Relaxed structures from a DFT study of interstitial H near the interface of Al2O3 on GaN(0001)

They can include metastable forms and reference structures, such as a clean host or a free molecule. Learned potentials proposed many of the starting structures, and made any amorphous part.

A periodic cell (Al52Ga75H5N75O79, charge -1), relaxed in r2SCAN:
286
Lattice="11.4785 0 0 -0.4415 11.47 0 -0.3313 -0.3754 23.6772" pbc="T T T"
N 7.871 5.492 0.033
N 0.8 10.088 0.022
N 8.749 2.45 0.097
N 2.536 3.995 0.086
N 10.963 4.785 0.088
N 4.76 6.26 0.14
N 6.973 8.55 0.138
N 6.547 0.171 0.219
N 0.344 1.684 0.178
N 1.695 7.06 0.233
N 3.913 9.364 0.171
N 10.057 7.827 0.271
N 9.159 10.879 0.276
Ga 5.163 1.479 0.66
Ga 2.166 2.185 0.696
Ga 10.484 3.014 0.743
Ga 7.364 3.732 0.658
Ga 4.322 4.471 0.737
Ga 2.551 10.622 0.727
Ga 8.309 0.728 0.837
Ga 1.227 5.241 0.778
Ga 9.592 5.999 0.78
Ga 6.562 6.746 0.753
Ga 3.495 7.569 0.792
Ga 0.352 8.357 0.812
Ga 5.678 9.825 0.807
Ga 10.973 11.335 0.78
Ga 8.696 9.073 0.869
N 5.194 1.449 2.654
N 2.122 2.207 2.666
N 10.513 2.981 2.702
N 7.405 3.734 2.663
N 4.318 4.498 2.703
N 1.237 5.272 2.725
N 9.624 6.021 2.735
N 6.539 6.793 2.717
N 3.449 7.569 2.735
N 5.659 9.862 2.747
N 2.55 10.629 2.697
N 10.963 11.383 2.727
N 8.297 0.698 2.766
N 0.365 8.339 2.752
N 8.734 9.095 2.795
Ga 3.442 0.943 3.334
Ga 0.362 1.707 3.347
Ga 5.649 3.223 3.322
Ga 2.558 3.986 3.345
Ga 7.852 5.506 3.343
Ga 4.773 6.281 3.346
Ga 6.517 0.193 3.355
Ga 8.739 2.493 3.354
Ga 10.953 4.757 3.372
Ga 1.685 7.052 3.376
Ga 10.071 7.808 3.374
Ga 6.966 8.575 3.39
Ga 3.879 9.364 3.356
Ga 0.806 10.121 3.389
Ga 9.19 10.89 3.383
N 6.528 0.197 5.306
N 3.434 0.954 5.295
N 0.36 1.711 5.307
N 8.754 2.485 5.312
N 5.653 3.24 5.285
N 2.551 4 5.306
N 10.956 4.763 5.326
N 7.861 5.531 5.297
N 4.77 6.305 5.301
N 1.677 7.058 5.326
N 10.075 7.821 5.324
N 6.976 8.602 5.333
N 3.877 9.372 5.309
N 0.796 10.123 5.334
N 9.197 10.897 5.332
Ga 8.3 0.698 5.949
Ga 5.196 1.464 5.943
Ga 7.419 3.753 5.94
Ga 4.323 4.516 5.922
Ga 6.542 6.808 5.939
Ga 3.444 7.583 5.943
Ga 5.644 9.883 5.949
Ga -0.075 -0.064 5.982
Ga 2.116 2.222 5.97
Ga 10.521 2.981 5.972
Ga 1.237 5.277 5.979
Ga 9.624 6.037 5.954
Ga 0.357 8.337 5.975
Ga 8.758 9.106 5.958
Ga 2.558 10.647 5.967
N -0.06 -0.062 7.937
N 8.304 0.695 7.9
N 5.186 1.474 7.89
N 2.11 2.236 7.931
N 10.532 2.979 7.933
N 7.428 3.761 7.887
N 4.32 4.537 7.867
N 1.23 5.288 7.946
N 9.623 6.041 7.902
N 6.555 6.833 7.882
N 3.44 7.599 7.89
N 0.36 8.34 7.925
N 8.778 9.113 7.905
N 5.642 9.901 7.895
N 2.55 10.659 7.916
Ga 6.523 0.223 8.544
Ga 8.751 2.478 8.535
Ga 5.648 3.262 8.496
Ga 7.859 5.549 8.549
Ga 4.781 6.326 8.488
Ga 6.992 8.637 8.503
Ga 3.873 9.387 8.541
Ga 3.43 0.967 8.588
Ga 0.366 1.705 8.629
Ga 2.576 4.015 8.562
Ga 10.924 4.777 8.581
Ga 1.689 7.083 8.571
Ga 10.078 7.81 8.572
Ga 0.805 10.112 8.599
Ga 9.206 10.904 8.559
N 5.648 3.29 10.415
N 4.799 6.355 10.409
N 7.007 8.691 10.431
N 6.502 0.267 10.489
N 3.403 0.981 10.544
N 8.755 2.484 10.472
N 2.601 4.037 10.528
N 10.9 4.781 10.548
N 7.835 5.558 10.505
N 1.71 7.08 10.539
N 10.08 7.781 10.518
N 3.861 9.407 10.485
N 9.23 10.918 10.5
N 0.369 1.692 10.626
N 0.816 10.069 10.555
Ga 10.49 2.976 11.146
Ga 7.406 3.751 11.051
Ga 4.394 4.591 11.074
Ga 1.23 5.291 11.066
Ga 6.536 6.893 11.065
Ga 3.497 7.611 11.101
Ga 8.791 9.138 11.077
Ga 5.65 9.939 11.052
Ga 8.296 0.697 11.159
Ga 5.172 1.552 11.154
Ga 2.137 2.281 11.25
Ga 0.348 8.286 11.232
Ga 2.547 10.661 11.205
Ga -0.056 -0.139 11.256
Ga 9.556 6.046 11.277
H 8.333 0.636 12.691
O 6.632 7.402 12.823
O 4.876 1.947 12.915
O 7.335 3.413 12.877
O 4.779 4.784 12.913
O 1.036 5.244 12.888
O 3.874 7.481 12.901
O 9.102 9.011 12.904
O 5.361 9.963 12.87
O 1.836 2.628 13.091
O 10.394 3.087 13.069
O 9.051 6.132 13.119
O 0.228 8.01 13.113
O -0.233 10.847 13.05
O 2.582 10.915 13.091
Al 5.612 3.325 13.739
Al 8.197 7.703 13.668
Al 0.467 3.779 13.825
Al 5.317 8.339 13.807
Al 8.739 2.919 13.871
Al 4.194 10.84 13.91
Al 4.01 6.036 13.956
Al 10.639 9.341 13.992
Al 0.817 6.604 14.121
Al 1.583 -0.151 14.288
Al 2.754 2.547 14.633
O 8.627 1.343 14.729
O 2.457 6.092 14.834
O -0.318 5.251 14.862
Al 9.315 5.724 14.925
O 6.963 8.624 14.854
O 5.479 0.454 15.001
O 4.119 3.65 15.014
O 5.123 6.848 15.028
O 4.225 9.382 14.958
O 0.334 0.94 15.08
O 9.512 7.587 15.1
O 2.949 0.875 15.248
O 6.626 2.972 15.235
O 8.977 3.994 15.202
O 0.717 9.862 15.213
O 9.454 10.246 15.18
Al 10.104 0.508 15.347
O 1.276 3.267 15.45
H 0.595 7.537 15.506
Al 6.987 1.162 15.568
O 7.511 5.9 15.703
Al 7.979 9.624 15.93
Al 6.504 7.307 16.124
Al 7.469 4.187 16.324
Al 4.454 0.831 16.486
O 7.26 11.09 16.521
Al 0.56 1.93 16.637
Al -0.187 4.908 16.631
Al 2.341 6.375 16.579
Al 4.019 9.098 16.649
Al 0.947 9.019 16.732
Al 4.396 3.96 16.751
O 10.29 1.277 16.902
O 2.55 8.12 16.866
O 9.742 5.784 16.965
Al 9.578 7.559 17.006
O 7.95 8.277 17.104
O 6.124 1.405 17.192
O 3.819 2.371 17.279
O 0.849 6.026 17.347
O 5.305 8.021 17.341
O 5.961 4.487 17.416
O 10.767 8.821 17.385
O 3.946 10.721 17.422
O -0.196 3.407 17.548
O 3.345 5.211 17.471
O 8.509 3.772 17.797
Al 9.596 2.42 18.041
Al 7.152 0.353 18.053
O 1.495 1.364 18.08
O 1.537 9.818 18.41
Al 9.074 5.321 18.707
O 8.476 1.166 18.783
Al 3.301 2.313 18.963
O 9.704 7.168 18.997
Al 1.527 -0.062 19.147
Al 5.064 7.658 19.059
Al 10.29 9.269 19.064
Al 5.902 4.624 19.233
O 5.907 10.763 19.212
O 2.112 3.651 19.322
O 8.691 10.08 19.334
Al 4.092 10.641 19.322
O -0.631 10.98 19.284
Al 0.297 3.407 19.412
Al 2.93 5.298 19.368
O 3.75 8.811 19.417
O 10.687 4.888 19.533
O 4.666 6.001 19.495
O 3.394 0.588 19.567
O 10.561 2.129 19.56
O 1.74 6.646 19.588
Al 1.939 8.449 19.62
Al 9.854 0.449 19.67
O 4.804 3.254 19.68
O 7.55 5.189 19.72
Al -0.148 6.621 19.765
Al 7.116 9.661 19.837
O 6.498 8.07 19.927
O 0.111 8.478 20.049
O 1.574 -0.281 21.109
O 0.55 3.57 21.328
O 3.064 5.074 21.308
O 3.989 10.625 21.309
O 9.314 0.594 21.41
O 6.726 2.053 21.35
O 3.406 2.257 21.547
O 5.825 4.745 21.531
O 10.816 6.316 21.543
O 2.038 8.682 21.455
Al 5.239 2.919 21.551
O 8.96 3.834 21.584
Al 7.617 5.117 21.646
O 7.242 9.742 21.613
Al 3.16 0.439 21.651
O 8.033 6.91 21.722
O 4.833 7.641 21.742
O 10.036 9.253 21.737
Al 0.472 9.591 21.736
Al 8.352 2.108 21.878
Al 2.242 3.609 21.879
Al 10.616 4.513 21.855
Al 4.488 5.883 21.937
Al 6.637 8.056 21.872
Al 3.667 9.005 21.986
Al 9.652 7.511 22.113
Al 8.763 10.452 22.135
H -0.001 1.291 22.833
H 6.249 -0.228 22.875
H 1.353 6.711 22.89
N 3.096 0.503 23.64
N 5.265 2.859 23.645

A periodic cell (Al52Ga75H5N75O79, net moment 1 μB), relaxed in HSE06:
286
Lattice="11.4785 0 0 -0.4415 11.47 0 -0.3313 -0.3754 23.6772" pbc="T T T"
N 7.87 5.502 0.037
N 0.799 10.093 0.031
N 8.75 2.458 0.109
N 2.534 4.008 0.082
N 10.963 4.789 0.12
N 6.969 8.559 0.145
N 6.546 0.177 0.228
N 0.344 1.692 0.19
N 4.755 6.27 0.157
N 1.691 7.067 0.25
N 3.91 9.37 0.179
N 10.053 7.835 0.286
N 9.161 10.889 0.278
Ga 5.166 1.488 0.669
Ga 2.165 2.197 0.701
Ga 7.365 3.741 0.667
Ga 4.32 4.477 0.747
Ga 2.551 10.632 0.736
Ga 8.308 0.734 0.846
Ga 10.483 3.013 0.766
Ga 1.232 5.249 0.798
Ga 9.586 6.007 0.797
Ga 6.562 6.755 0.762
Ga 3.489 7.578 0.81
Ga 0.349 8.362 0.828
Ga 5.674 9.833 0.819
Ga 10.972 11.342 0.792
Ga 8.691 9.085 0.878
N 5.193 1.452 2.658
N 2.121 2.211 2.669
N 10.511 2.981 2.716
N 7.404 3.737 2.667
N 4.316 4.5 2.707
N 1.237 5.272 2.739
N 9.622 6.023 2.746
N 6.538 6.795 2.723
N 3.446 7.572 2.748
N 2.549 10.632 2.701
N 10.962 11.383 2.734
N 8.297 0.7 2.772
N 0.363 8.34 2.762
N 8.731 9.098 2.8
N 5.656 9.864 2.755
Ga 3.441 0.945 3.337
Ga 5.649 3.225 3.326
Ga 6.516 0.194 3.36
Ga 0.362 1.706 3.354
Ga 8.736 2.494 3.362
Ga 2.558 3.986 3.355
Ga 10.951 4.758 3.381
Ga 7.849 5.508 3.351
Ga 4.771 6.283 3.352
Ga 1.682 7.053 3.388
Ga 10.067 7.811 3.383
Ga 6.964 8.577 3.397
Ga 3.877 9.366 3.364
Ga 0.804 10.122 3.396
Ga 9.188 10.892 3.391
N 6.526 0.193 5.309
N 3.433 0.948 5.296
N 0.358 1.705 5.311
N 8.75 2.481 5.318
N 5.651 3.235 5.287
N 2.549 3.995 5.313
N 10.953 4.76 5.334
N 7.858 5.527 5.303
N 4.768 6.301 5.305
N 1.674 7.053 5.335
N 10.073 7.818 5.332
N 6.975 8.598 5.338
N 3.875 9.368 5.315
N 0.794 10.118 5.339
N 9.195 10.892 5.338
Ga 5.195 1.459 5.941
Ga 7.416 3.749 5.941
Ga 4.323 4.511 5.921
Ga 6.54 6.805 5.942
Ga 3.442 7.579 5.945
Ga 5.643 9.88 5.949
Ga -0.077 -0.071 5.985
Ga 8.298 0.693 5.951
Ga 2.114 2.214 5.969
Ga 10.519 2.974 5.972
Ga 1.235 5.271 5.981
Ga 9.62 6.034 5.957
Ga 0.354 8.333 5.979
Ga 8.755 9.102 5.964
Ga 2.555 10.641 5.968
N -0.062 -0.077 7.941
N 8.303 0.684 7.902
N 5.184 1.464 7.888
N 2.107 2.219 7.93
N 10.53 2.967 7.933
N 7.424 3.754 7.888
N 4.32 4.526 7.865
N 9.618 6.034 7.906
N 6.551 6.825 7.885
N 3.438 7.589 7.894
N 0.357 8.329 7.932
N 8.775 9.105 7.912
N 5.641 9.893 7.896
N 2.545 10.646 7.917
N 1.228 5.276 7.951
Ga 6.523 0.214 8.539
Ga 8.746 2.469 8.527
Ga 5.645 3.25 8.491
Ga 2.578 3.996 8.544
Ga 7.854 5.54 8.546
Ga 4.779 6.314 8.482
Ga 6.989 8.628 8.502
Ga 3.873 9.379 8.533
Ga 3.43 0.951 8.58
Ga 0.362 1.688 8.624
Ga 10.917 4.764 8.571
Ga 1.687 7.072 8.566
Ga 10.076 7.801 8.572
Ga 0.802 10.101 8.602
Ga 9.205 10.895 8.562
N 5.644 3.274 10.414
N 4.795 6.336 10.405
N 7.003 8.68 10.434
N 6.502 0.258 10.485
N 3.404 0.956 10.537
N 8.749 2.475 10.462
N 2.604 4.004 10.509
N 10.888 4.764 10.542
N 7.826 5.548 10.506
N 1.709 7.056 10.545
N 10.08 7.77 10.525
N 3.862 9.396 10.476
N 9.23 10.905 10.508
N 0.361 1.664 10.624
N 0.816 10.045 10.566
Ga 7.401 3.736 11.043
Ga 1.23 5.252 11.013
Ga 5.646 9.934 11.044
Ga 8.294 0.691 11.149
Ga 5.169 1.536 11.145
Ga 10.481 2.952 11.129
Ga 4.389 4.571 11.06
Ga 6.528 6.885 11.058
Ga 3.501 7.603 11.076
Ga 8.787 9.127 11.073
Ga 2.133 2.248 11.223
Ga 0.349 8.263 11.234
Ga 2.549 10.642 11.201
Ga -0.057 -0.17 11.272
Ga 9.546 6.036 11.26
H 8.338 0.659 12.689
O 1.072 5.121 12.841
O 6.613 7.401 12.822
O 4.864 1.919 12.916
O 7.325 3.396 12.869
O 4.771 4.766 12.911
O 3.901 7.504 12.876
O 9.095 8.993 12.904
O 5.358 9.988 12.865
O 1.836 2.54 13.072
O 10.386 3.036 13.061
O 9.039 6.145 13.118
O 0.233 7.927 13.141
O -0.23 10.766 13.071
O 2.577 10.884 13.094
Al 5.605 3.3 13.731
Al 8.173 7.698 13.652
Al 0.476 3.673 13.782
Al 5.316 8.373 13.794
Al 8.725 2.91 13.869
Al 4.046 6.064 13.902
Al 4.195 10.875 13.909
Al 0.829 6.466 13.989
Al 10.6 9.267 14.023
Al 1.139 11.227 14.292
Al 2.77 2.478 14.599
O 8.634 1.339 14.738
O -0.319 5.219 14.796
O 2.463 6.159 14.755
O 6.972 8.623 14.846
Al 9.317 5.737 14.901
O 5.492 0.468 15.011
O 4.113 3.599 15.011
O 5.101 6.858 15.042
O 4.253 9.409 14.957
O 0.373 0.856 15.122
O 9.588 7.615 15.091
O 6.638 2.979 15.226
O 8.974 4.012 15.183
O 0.724 9.744 15.233
O 9.453 10.248 15.198
Al 10.118 0.509 15.35
O 2.974 0.822 15.253
O 1.28 3.219 15.403
Al 6.997 1.171 15.575
O 7.528 5.928 15.688
H 0.495 7.193 15.75
Al 7.973 9.637 15.926
Al 6.507 7.321 16.114
Al 7.47 4.207 16.303
Al 4.468 0.84 16.494
Al 2.475 6.448 16.495
O 7.255 11.094 16.528
Al 0.586 1.934 16.638
Al -0.186 4.924 16.57
Al 4.051 9.139 16.644
Al 4.385 3.943 16.74
O 2.548 8.192 16.826
O 10.304 1.362 16.865
O 9.768 5.81 16.946
Al 0.988 9.172 16.862
O 0.828 6.253 16.998
Al 9.602 7.59 17.005
O 7.967 8.284 17.082
O 6.134 1.419 17.193
O 3.817 2.367 17.303
O 5.31 8.039 17.337
O 5.949 4.499 17.396
O 3.297 5.21 17.43
O 10.801 8.846 17.417
O 3.95 10.739 17.438
O -0.109 3.471 17.535
O 8.524 3.805 17.774
Al 9.589 2.444 18.033
Al 7.152 0.359 18.056
O 1.483 1.369 18.1
O 1.555 9.862 18.468
Al 9.08 5.341 18.691
O 8.489 1.178 18.76
Al 3.327 2.334 18.998
O 9.703 7.2 18.986
Al 5.067 7.679 19.06
Al 10.277 9.283 19.097
Al 1.522 -0.02 19.205
Al 5.906 4.644 19.219
O 5.901 10.783 19.223
O 2.126 3.671 19.333
O 8.684 10.101 19.344
Al 4.081 10.649 19.338
O -0.635 10.997 19.306
Al 0.303 3.442 19.406
Al 2.936 5.313 19.373
O 4.657 6.015 19.442
O 3.737 8.81 19.408
O 10.56 2.167 19.535
O 10.713 4.94 19.466
O 1.683 6.64 19.467
O 3.391 0.607 19.59
Al 1.935 8.444 19.642
Al 9.852 0.478 19.675
O 4.813 3.282 19.686
O 7.555 5.199 19.709
Al -0.191 6.651 19.809
O 6.491 8.098 19.933
Al 7.11 9.686 19.857
O 0.111 8.489 20.068
O 1.578 -0.277 21.13
O 0.546 3.617 21.318
O 3.054 5.123 21.298
O 3.973 10.621 21.308
O 9.311 0.615 21.409
O 6.737 2.098 21.352
O 3.405 2.283 21.54
O 5.818 4.777 21.528
O 2.035 8.659 21.46
Al 5.248 2.948 21.569
O 8.97 3.854 21.589
O 10.784 6.316 21.553
O 7.243 9.756 21.626
Al 3.164 0.455 21.668
Al 7.615 5.131 21.651
O 8.024 6.924 21.723
O 4.828 7.649 21.74
O 10.033 9.259 21.739
Al 0.475 9.597 21.759
Al 8.353 2.13 21.897
Al 2.242 3.64 21.874
Al 10.614 4.519 21.912
Al 6.633 8.07 21.883
Al 4.484 5.899 21.968
Al 3.661 9.008 22.001
Al 9.633 7.524 22.138
Al 8.765 10.469 22.138
H -0.008 1.297 22.849
H 6.252 -0.227 22.887
H 1.353 6.718 22.909
N 3.099 0.516 23.645
N 5.265 2.871 23.649

A periodic cell (Al52Ga75H5N75O79, net moment 1 μB), relaxed in HSE06:
286
Lattice="11.4785 0 0 -0.4415 11.47 0 -0.3313 -0.3754 23.6772" pbc="T T T"
N 7.862 5.499 0.048
N 0.793 10.089 0.043
N 8.742 2.458 0.122
N 2.526 4.006 0.083
N 10.955 4.786 0.13
N 6.539 0.174 0.241
N 0.336 1.689 0.201
N 4.747 6.268 0.176
N 6.962 8.556 0.158
N 3.904 9.366 0.192
N 1.683 7.064 0.261
N 10.045 7.833 0.297
N 9.155 10.89 0.287
Ga 5.159 1.485 0.679
Ga 2.158 2.196 0.708
Ga 7.355 3.74 0.68
Ga 2.544 10.629 0.747
Ga 10.476 3.01 0.778
Ga 4.31 4.471 0.756
Ga 1.225 5.244 0.807
Ga 9.577 6.004 0.807
Ga 6.555 6.752 0.777
Ga 3.481 7.575 0.825
Ga 0.342 8.358 0.839
Ga 5.667 9.829 0.832
Ga 10.965 11.338 0.804
Ga 8.3 0.731 0.857
Ga 8.684 9.084 0.888
N 5.186 1.445 2.669
N 2.113 2.204 2.677
N 10.503 2.975 2.728
N 7.396 3.731 2.68
N 4.307 4.492 2.718
N 1.229 5.265 2.748
N 6.531 6.789 2.736
N 2.541 10.625 2.712
N 10.954 11.376 2.745
N 8.29 0.694 2.783
N 9.614 6.017 2.757
N 3.438 7.565 2.761
N 0.355 8.333 2.773
N 8.724 9.092 2.811
N 5.649 9.857 2.768
Ga 3.433 0.938 3.346
Ga 5.641 3.218 3.337
Ga 6.509 0.187 3.372
Ga 0.355 1.7 3.364
Ga 8.727 2.487 3.375
Ga 2.55 3.978 3.365
Ga 10.943 4.752 3.392
Ga 7.842 5.501 3.365
Ga 4.764 6.275 3.362
Ga 1.674 7.045 3.398
Ga 10.059 7.805 3.394
Ga 6.958 8.57 3.409
Ga 3.87 9.359 3.376
Ga 0.797 10.114 3.406
Ga 9.18 10.885 3.403
N 6.519 0.182 5.321
N 3.426 0.937 5.306
N 0.35 1.694 5.321
N 8.742 2.47 5.331
N 5.644 3.225 5.298
N 2.542 3.983 5.323
N 10.944 4.749 5.345
N 7.851 5.517 5.316
N 4.761 6.289 5.316
N 1.666 7.041 5.345
N 10.064 7.807 5.343
N 3.868 9.356 5.326
N 0.786 10.106 5.349
N 9.186 10.881 5.35
N 6.969 8.587 5.351
Ga 4.316 4.499 5.931
Ga 11.392 -0.083 5.994
Ga 8.29 0.681 5.965
Ga 5.188 1.448 5.952
Ga 2.106 2.2 5.978
Ga 10.511 2.963 5.983
Ga 7.408 3.738 5.955
Ga 1.226 5.259 5.991
Ga 9.613 6.024 5.971
Ga 6.532 6.794 5.954
Ga 3.434 7.566 5.954
Ga 0.346 8.32 5.989
Ga 8.748 9.091 5.978
Ga 5.637 9.869 5.961
Ga 2.547 10.63 5.976
N -0.073 -0.093 7.949
N 8.296 0.67 7.917
N 5.177 1.45 7.899
N 2.099 2.199 7.939
N 10.521 2.952 7.943
N 7.416 3.741 7.904
N 4.314 4.511 7.875
N 9.611 6.022 7.921
N 6.543 6.813 7.898
N 3.429 7.572 7.903
N 0.351 8.312 7.942
N 8.77 9.09 7.928
N 5.637 9.88 7.907
N 2.537 10.629 7.923
N 1.219 5.256 7.961
Ga 8.739 2.454 8.54
Ga 5.636 3.235 8.506
Ga 2.573 3.977 8.548
Ga 4.771 6.3 8.493
Ga 6.982 8.615 8.517
Ga 3.867 9.363 8.537
Ga 6.515 0.202 8.554
Ga 3.424 0.93 8.588
Ga 0.352 1.67 8.632
Ga 10.906 4.748 8.582
Ga 7.846 5.528 8.561
Ga 1.679 7.052 8.573
Ga 10.072 7.789 8.592
Ga 0.792 10.086 8.607
Ga 9.197 10.88 8.579
N 5.634 3.257 10.431
N 4.784 6.322 10.416
N 6.997 8.666 10.449
N 6.492 0.248 10.501
N 3.4 0.924 10.544
N 8.741 2.459 10.476
N 2.602 3.974 10.511
N 7.819 5.535 10.523
N 10.083 7.757 10.547
N 3.862 9.378 10.475
N 9.221 10.888 10.527
N 0.348 1.64 10.632
N 10.876 4.744 10.556
N 1.7 7.019 10.553
N 0.8 10.03 10.566
Ga 1.223 5.213 11.008
Ga 10.473 2.931 11.143
Ga 7.393 3.721 11.053
Ga 4.379 4.558 11.072
Ga 6.516 6.872 11.073
Ga 3.487 7.592 11.085
Ga 8.782 9.11 11.094
Ga 5.639 9.922 11.056
Ga 8.284 0.675 11.168
Ga 5.152 1.521 11.164
Ga 2.127 2.213 11.213
Ga 2.539 10.606 11.211
Ga 9.539 6.025 11.276
Ga 0.362 8.244 11.26
Ga -0.507 11.274 11.294
H 2.127 8.803 12.629
H 8.326 0.643 12.708
O 1.086 5.028 12.841
O 6.603 7.389 12.837
O 4.822 1.921 12.94
O 7.316 3.374 12.877
O 4.763 4.764 12.923
O 3.922 7.487 12.884
O 9.081 8.972 12.926
O 5.342 9.989 12.874
O 1.838 2.462 13.057
O 10.388 3.003 13.082
O 9.038 6.136 13.14
O -0.23 10.707 13.093
O 2.572 10.889 13.11
O 0.191 7.834 13.185
Al 5.602 3.298 13.744
Al 8.157 7.677 13.668
Al 0.499 3.587 13.792
Al 5.315 8.375 13.808
Al 8.719 2.902 13.887
Al 4.04 6.059 13.925
Al 4.191 10.89 13.934
Al 0.826 6.365 13.953
Al 10.571 9.215 14.071
Al 1.128 11.16 14.323
Al 2.819 2.414 14.555
O 8.642 1.333 14.756
O -0.301 5.227 14.834
O 2.431 6.202 14.754
Al 9.33 5.736 14.921
O 6.971 8.62 14.858
O 5.517 0.471 15.024
O 4.112 3.591 15.01
O 4.259 9.416 14.969
O 5.09 6.857 15.066
O 9.63 7.624 15.112
O 0.399 0.797 15.173
O 6.643 2.977 15.232
O 8.963 4.019 15.185
O 0.711 9.641 15.241
O 9.444 10.251 15.219
O 3.015 0.77 15.258
Al 10.131 0.509 15.376
O 1.335 3.156 15.369
Al 7.011 1.175 15.595
O 7.526 5.941 15.676
Al 7.966 9.638 15.943
Al 6.504 7.323 16.13
Al 7.457 4.22 16.297
Al 4.485 0.843 16.51
Al 2.422 6.491 16.506
Al 0.614 1.974 16.644
Al -0.162 5.061 16.635
O 7.255 11.092 16.553
Al 4.344 3.959 16.739
Al 4.069 9.157 16.659
O 10.318 1.446 16.847
O 2.583 8.219 16.839
O 0.748 6.492 16.887
Al 0.973 9.099 16.893
O 9.73 5.823 16.968
Al 9.613 7.606 17.028
O 7.967 8.278 17.09
O 6.143 1.43 17.21
O 3.815 2.371 17.308
O 5.919 4.516 17.383
O 3.23 5.218 17.417
O 5.324 8.055 17.354
O 10.766 8.895 17.441
O -0.016 3.555 17.52
O 3.97 10.749 17.462
O 8.503 3.819 17.78
Al 9.554 2.458 18.037
Al 7.144 0.358 18.075
O 1.489 1.393 18.127
O 1.546 9.853 18.479
Al 9.06 5.356 18.704
O 8.49 1.179 18.76
Al 3.311 2.33 18.999
O 9.694 7.216 19.005
Al 5.064 7.682 19.07
Al 10.269 9.306 19.122
Al 1.525 -0.02 19.211
Al 5.891 4.642 19.209
O 5.901 10.791 19.251
O -0.638 11.021 19.321
Al 0.306 3.466 19.391
O 2.133 3.679 19.361
Al 2.924 5.325 19.38
O 4.644 6.015 19.425
O 3.736 8.813 19.429
O 8.678 10.118 19.372
Al 4.082 10.651 19.36
O 10.552 2.199 19.512
O 10.704 4.958 19.459
O 1.666 6.645 19.463
O 3.387 0.604 19.602
Al 9.854 0.501 19.688
O 4.811 3.278 19.69
O 7.535 5.203 19.715
Al 1.933 8.448 19.657
Al -0.204 6.665 19.822
O 6.485 8.101 19.949
Al 7.107 9.689 19.877
O 0.105 8.501 20.087
O 1.577 -0.281 21.142
O 0.534 3.626 21.317
O 3.045 5.138 21.308
O 3.969 10.622 21.326
O 9.313 0.63 21.42
O 6.732 2.101 21.361
O 5.804 4.78 21.543
O 2.032 8.652 21.476
O 3.4 2.285 21.551
Al 5.24 2.949 21.572
O 8.961 3.859 21.595
O 10.775 6.318 21.563
O 7.237 9.757 21.645
Al 3.159 0.455 21.681
Al 7.601 5.131 21.661
O 8.016 6.922 21.734
O 4.823 7.644 21.753
O 10.025 9.262 21.751
Al 0.471 9.594 21.772
Al 8.345 2.137 21.913
Al 2.234 3.645 21.869
Al 10.606 4.52 21.923
Al 6.626 8.069 21.898
Al 4.475 5.899 21.991
Al 3.657 9.005 22.014
Al 9.624 7.526 22.149
Al 8.761 10.476 22.146
H 6.244 -0.232 22.899
H -0.018 1.293 22.859
H 1.348 6.716 22.921
N 3.092 0.514 23.657
N 5.258 2.868 23.66
